Relaxed structures from a DFT study of these cases:
- dicarbonyl(methylcyclopentadienyl)(nitrosyl)molybdenum adsorbed on β-Si3N4(0001) with 6.0 OH and 6.0 NH per nm²
- the reaction O-H* + Mo(MeCp)(CO)2(NO) → O-Mo(CO)2(NO)* + MeCpH (Mo(MeCp)(CO)2(NO) = dicarbonyl(methylcyclopentadienyl)(nitrosyl)molybdenum) on β-Si3N4(0001) with 6.0 OH and 6.0 NH per nm²
- the reaction Mo(MeCp)(CO)2(NO) → Mo(MeCp)(CO)(NO)* + CO (Mo(MeCp)(CO)2(NO) = dicarbonyl(methylcyclopentadienyl)(nitrosyl)molybdenum) on β-Si3N4(0001) with 6.0 OH and 6.0 NH per nm²

They can include metastable forms and reference structures, such as a clean host or a free molecule. Learned potentials proposed many of the starting structures, and made any amorphous part.

A slab (C7H43MoN61O11Si45), relaxed in r2SCAN+rVV10 with the first 60 atoms held:
168
Lattice="13.1581 0 0 -6.5791 11.3953 0 0 0 30" pbc="T T F"
H 10.907 0.976 6
H 6.859 1.361 6
H 1.971 1.461 6
H 4.328 4.775 6
H 0.28 5.159 6
H 8.55 5.26 6
H -2.251 8.573 6
H 6.859 8.958 6
H 1.971 9.058 6
H 4.546 1.866 6.36
H -0.657 2.727 6.36
H 9.268 3.005 6.359
H -2.033 5.664 6.36
H 5.922 6.525 6.36
H 2.69 6.803 6.359
H 4.546 9.463 6.36
H -0.657 10.323 6.36
H -3.89 10.602 6.359
N 8.772 0 7.197
Si 10.487 0.212 7.197
Si 7.731 1.378 7.197
Si 1.52 2.207 7.197
N -0.203 2.392 7.197
N 4.609 2.426 7.197
N 8.752 2.779 7.197
N 2.193 3.798 7.197
Si 3.908 4.011 7.197
Si 1.152 5.177 7.197
Si 8.099 6.006 7.197
N -1.97 6.225 7.197
N 6.376 6.19 7.197
N 2.173 6.577 7.197
N -4.386 7.597 7.197
Si -2.672 7.809 7.197
Si 7.731 8.975 7.197
Si 1.52 9.804 7.197
N -0.203 9.989 7.197
N 4.609 10.023 7.197
N -4.406 10.375 7.197
N 4.386 0 8.649
N 10.985 1.02 8.649
N 1.97 1.372 8.649
N 6.782 1.406 8.649
Si 5.059 1.591 8.649
Si -1.152 2.42 8.649
Si 9.251 3.586 8.649
N -2.193 3.798 8.649
N 4.406 4.818 8.649
N 0.203 5.205 8.649
N 8.549 5.171 8.649
Si -1.52 5.39 8.649
Si 5.427 6.218 8.649
Si 2.672 7.384 8.649
N 4.386 7.597 8.649
N -2.173 8.617 8.649
N 1.97 8.969 8.649
N 6.782 9.003 8.649
Si 5.059 9.188 8.649
Si -1.152 10.017 8.649
Si -3.908 11.183 8.649
Si 10.494 0.195 10.097
Si 7.741 1.388 10.101
Si 1.499 2.208 10.094
N -0.224 2.397 10.1
N 4.616 2.415 10.101
N 8.762 2.794 10.104
N 2.186 3.794 10.118
Si 3.906 4.001 10.099
Si 1.158 5.189 10.098
Si 8.086 6.01 10.098
N -1.964 6.21 10.099
N 6.359 6.192 10.101
N 2.182 6.589 10.098
N -4.386 7.601 10.12
Si -2.666 7.798 10.098
Si 7.738 8.989 10.101
Si 1.508 9.805 10.097
N -0.217 9.995 10.097
N 4.616 10.003 10.102
N -4.386 10.385 10.099
N 2.196 11.394 10.114
N 10.998 0.991 11.548
N 1.93 1.363 11.546
N 4.371 4.817 11.547
N 0.215 5.225 11.548
N 8.554 5.195 11.545
N -2.16 8.599 11.548
N 1.94 8.968 11.548
N 6.806 1.415 11.555
Si 5.089 1.604 11.569
Si -1.173 2.406 11.56
Si 9.235 3.611 11.569
Si -1.506 5.384 11.562
Si 5.414 6.197 11.566
Si 2.666 7.398 11.563
N 6.803 9.043 11.557
Si 5.079 9.178 11.567
Si -1.158 10.01 11.559
Si -3.896 11.201 11.551
N 4.396 0.009 11.657
N 10.959 3.797 11.665
N 4.384 7.595 11.657
N 4.574 2.478 12.941
N 6.44 6.203 12.923
Si 10.471 0.219 13.013
Si 7.727 1.361 13.03
Si 1.522 2.226 12.988
N -0.178 2.426 12.967
N 8.739 2.747 12.983
Si 3.887 4.031 13.016
Si 1.142 5.156 13.017
Si 8.12 6.031 13.012
N -2.011 6.243 12.969
N 2.173 6.527 12.97
Si -2.677 7.82 13.013
Si 7.727 8.959 13.029
Si 1.54 9.817 13.01
N -0.167 10.021 12.972
N 4.57 10.035 12.976
N -4.376 10.345 12.985
N 2.177 3.788 13.142
N 2.199 11.394 13.117
N -4.373 7.616 13.152
H 9.508 2.665 13.648
H -0.475 3.154 13.619
H -2.481 5.625 13.631
H 4.092 9.414 13.63
H -3.564 10.179 13.586
H -0.465 10.746 13.626
H 2.926 6.461 13.654
H 4.421 1.892 13.757
H 5.96 6.432 13.785
H 1.927 0.297 13.956
H 11.841 1.411 14.233
H -1.284 9.024 14.179
H 5.996 9.58 14.193
O 10.929 1.087 14.318
O 6.782 1.228 14.343
O 1.955 1.256 14.262
H 8.418 4.276 14.282
O 4.331 4.953 14.289
O 0.16 5.108 14.318
O 8.644 5.218 14.328
H -0.56 5.755 14.261
H 1.853 8.048 14.268
O -2.193 8.694 14.308
O 2.059 8.994 14.322
O 6.769 9.007 14.344
H 6.37 1.989 14.795
H 4.82 4.485 14.988
O 5.409 2.973 15.946
N 4.331 2.389 15.995
H -5.416 10.244 16.186
Mo 2.811 1.525 16.292
H -2.758 9.97 16.304
C 1.879 3.21 16.697
C -3.345 10.665 16.887
C -4.76 10.781 16.859
O 1.413 4.179 17.119
H 5.835 0.148 17.475
C 1.422 0.344 17.81
C 3.729 0.173 17.885
H 0.409 0.655 18.015
C 5.154 0.31 18.311
C 2.604 0.85 18.451
H 5.35 1.301 18.72
H -1.191 10.968 19.083
H 2.631 1.548 19.273
